Relaxed structures: Pm-3m SrTiO3(110) on P21/m ZrSe3(001)

1 cell of SrTiO3(110) on 1 of ZrSe3(001), with [001] along [010]; the film is strained by −1.8% and −3.6% in the plane and +1.8% along its normal. The learned potential PET-MAD placed the film on the substrate, for up to three pairs of terminations. DFT then relaxed up to 6 Å on each side of the interface, with the rest of the substrate held and the rest of the film rigid, and the same atoms of each slab alone.

The interface (21 O, 18 Se, 7 Sr, 7 Ti and 6 Zr atoms), relaxed in r2SCAN+rVV10:
59
Lattice="3.761 0 0 0 5.4177 0 0 0 60.48" pbc="T T F"
Se 0.933 2.155 6.978
Se 0.942 5.232 6.953
Zr 2.818 0.978 8.598
Se 2.821 3.69 9.585
Se 0.939 0.977 10.58
Zr 0.94 3.688 11.567
Se 2.821 2.49 13.171
Se 2.821 4.844 13.228
Se 0.94 1.056 16.408
Se 0.94 3.41 16.465
Zr 2.821 2.211 18.07
Se 2.821 4.924 19.042
Se 0.94 2.209 20.058
Zr 0.94 4.922 21.031
Se 2.821 3.724 22.635
Se 2.821 0.66 22.692
Se 0.94 2.29 25.872
Se 0.94 4.644 25.929
Zr 2.821 3.445 27.534
Se 2.82 0.731 28.502
Se 0.94 3.446 29.52
Zr 0.94 0.732 30.492
Se 2.819 1.972 32.008
Se 2.821 5.043 32.23
O 0.931 3.079 34.553
O 2.811 1.226 35.405
Ti 0.93 1.675 35.594
Sr 2.811 4.207 35.656
O 0.93 5.381 36.959
O 0.93 2.637 37.144
O 2.811 4.091 38.427
Ti 0.93 4.196 38.425
Sr 2.811 1.445 38.474
O 0.93 0.089 39.809
O 0.93 2.798 39.878
Ti 0.93 1.443 41.245
O 2.811 1.443 41.245
Sr 2.811 4.152 41.245
O 0.93 0.089 42.65
O 0.93 2.798 42.65
Sr 2.811 1.443 44.054
Ti 0.93 4.152 44.054
O 2.811 4.152 44.054
O 0.93 0.089 45.459
O 0.93 2.798 45.459
Ti 0.93 1.443 46.864
O 2.811 1.443 46.864
Sr 2.811 4.152 46.864
O 0.93 0.089 48.268
O 0.93 2.798 48.268
Sr 2.811 1.477 49.636
O 2.811 4.12 49.683
Ti 0.929 4.223 49.685
O 0.932 2.679 50.996
O 0.93 0.01 51.13
Sr 2.811 4.255 52.423
Ti 0.93 1.736 52.561
O 2.812 1.26 52.768
O 0.93 3.156 53.571

The strained slab of Pm-3m SrTiO3(110) alone (21 O, 7 Sr and 7 Ti atoms), relaxed in r2SCAN+rVV10:
35
Lattice="3.761 0 0 0 5.4177 0 0 0 33.6" pbc="T T F"
O 0.929 3.106 7.296
O 2.809 1.214 8.097
Ti 0.929 1.685 8.299
Sr 2.809 4.206 8.425
O 0.929 5.385 9.71
O 0.928 2.633 9.869
Sr 2.809 1.439 11.211
O 2.809 4.079 11.163
Ti 0.928 4.187 11.164
O 0.928 0.073 12.554
O 0.928 2.784 12.614
Ti 0.928 1.433 13.985
O 2.808 1.433 13.985
Sr 2.808 4.142 13.985
O 0.928 0.079 15.389
O 0.928 2.788 15.389
Sr 2.808 1.433 16.794
Ti 0.928 4.142 16.794
O 2.808 4.142 16.794
O 0.928 0.079 18.198
O 0.928 2.788 18.198
Ti 0.928 1.433 19.603
O 2.808 1.433 19.603
Sr 2.808 4.142 19.603
O 0.928 0.079 21.008
O 0.928 2.788 21.008
Sr 2.809 1.467 22.375
O 2.808 4.111 22.422
Ti 0.927 4.213 22.424
O 0.93 2.669 23.736
O 0.928 0.001 23.869
Sr 2.808 4.245 25.162
Ti 0.928 1.726 25.3
O 2.81 1.25 25.508
O 0.927 3.146 26.31
